Relaxed crystal structures

Cu4TiS4 (I-42m), relaxed in r2SCAN:
{"group": "I-42m", "cell": {"a": 5.55, "c": 10.377}, "sites": [["Ti", "2a", 0, 0, 0], ["Cu", "4c", 0, 0.5, 0], ["Cu", "4d", 0, 0.5, 0.25], ["S", "8i", 0.2392, 0.2392, 0.1254]]}

Cu4TiS4 (I-42m), no spin, relaxed in r2SCAN:
{"group": "I-42m", "cell": {"a": 5.412, "c": 10.557}, "sites": [["Ti", "2a", 0, 0, 0], ["Cu", "4c", 0, 0.5, 0], ["Cu", "4e", 0, 0, 0.2583], ["S", "8i", 0.2442, 0.2442, 0.1253]]}

Cu2GeO4 (I-42m), relaxed in r2SCAN:
{"group": "I-42m", "cell": {"a": 5.143, "c": 6.36}, "sites": [["Ge", "2a", 0, 0, 0], ["Cu", "4d", 0, 0.5, 0.25], ["O", "8i", 0.2005, 0.2005, 0.1555]]}

NaCu2GeO4 (I-42m), relaxed in r2SCAN:
{"group": "I-42m", "cell": {"a": 5.355, "c": 6.277}, "sites": [["Ge", "2a", 0, 0, 0], ["Na", "2b", 0, 0, 0.5], ["Cu", "4d", 0, 0.5, 0.25], ["O", "8i", 0.1893, 0.1893, 0.1658]]}

NaCu2SiO4 (I-42m), relaxed in r2SCAN:
{"group": "I-42m", "cell": {"a": 5.252, "c": 6.226}, "sites": [["Si", "2a", 0, 0, 0], ["Na", "2b", 0, 0, 0.5], ["Cu", "4d", 0, 0.5, 0.25], ["O", "8i", 0.1806, 0.1806, 0.1523]]}

NaCu2VO4 (I-42m), no spin, relaxed in r2SCAN:
{"group": "I-42m", "cell": {"a": 4.928, "c": 7.942}, "sites": [["V", "2a", 0, 0, 0], ["Na", "2b", 0, 0, 0.5], ["Cu", "4d", 0, 0.5, 0.25], ["O", "8i", 0.204, 0.204, 0.1278]]}

KCu2VO4 (I-42m), no spin, relaxed in r2SCAN:
{"group": "I-42m", "cell": {"a": 5.312, "c": 7.147}, "sites": [["V", "2a", 0, 0, 0], ["K", "2b", 0, 0, 0.5], ["Cu", "4d", 0, 0.5, 0.25], ["O", "8i", 0.1841, 0.1841, 0.1491]]}

NaCu2TiO4 (I-42m), relaxed in r2SCAN:
{"group": "I-42m", "cell": {"a": 5.327, "c": 6.432}, "sites": [["Ti", "2a", 0, 0, 0], ["Na", "2b", 0, 0, 0.5], ["Cu", "4d", 0, 0.5, 0.25], ["O", "8i", 0.1973, 0.1973, 0.1687]]}

Cu2AsO4 (I-42m), relaxed in r2SCAN:
{"group": "I-42m", "cell": {"a": 5.328, "c": 6.124}, "sites": [["As", "2a", 0, 0, 0], ["Cu", "4d", 0, 0.5, 0.25], ["O", "8i", 0.1861, 0.1861, 0.1575]]}
